Relaxed crystal structures

Ba2NbVO6 (I4/mmm), relaxed in r2SCAN+U:
{"group": "I4/mmm", "cell": {"a": 5.687, "c": 8.216}, "sites": [["Ba", "4d", 0, 0.5, 0.25], ["Nb", "2a", 0, 0, 0], ["V", "2b", 0, 0, 0.5], ["O", "4e", 0, 0, 0.2429], ["O", "8h", 0.2498, 0.2498, 0]]}

VO (R-3m), relaxed in r2SCAN+U:
{"group": "R-3m", "cell": {"a": 2.981, "c": 39.183}, "sites": [["V", "3b", 0, 0, 0.5], ["V", "6c", 0, 0, 0.4331], ["V", "6c", 0, 0, 0.3664], ["O", "3a", 0, 0, 0], ["O", "6c", 0, 0, 0.1332], ["O", "6c", 0, 0, 0.267]]}

VO (C2/m), relaxed in r2SCAN+U:
{"group": "C2/m", "cell": {"a": 5.236, "b": 2.938, "c": 13.179, "beta": 97.71}, "sites": [["V", "2a", 0, 0, 0], ["V", "4i", 0.0678, 0, 0.2007], ["V", "4i", 0.1347, 0, 0.4007], ["O", "2d", 0, 0.5, 0.5], ["O", "4i", 0.2268, 0, 0.6991], ["O", "4i", 0.3624, 0, 0.1003]]}
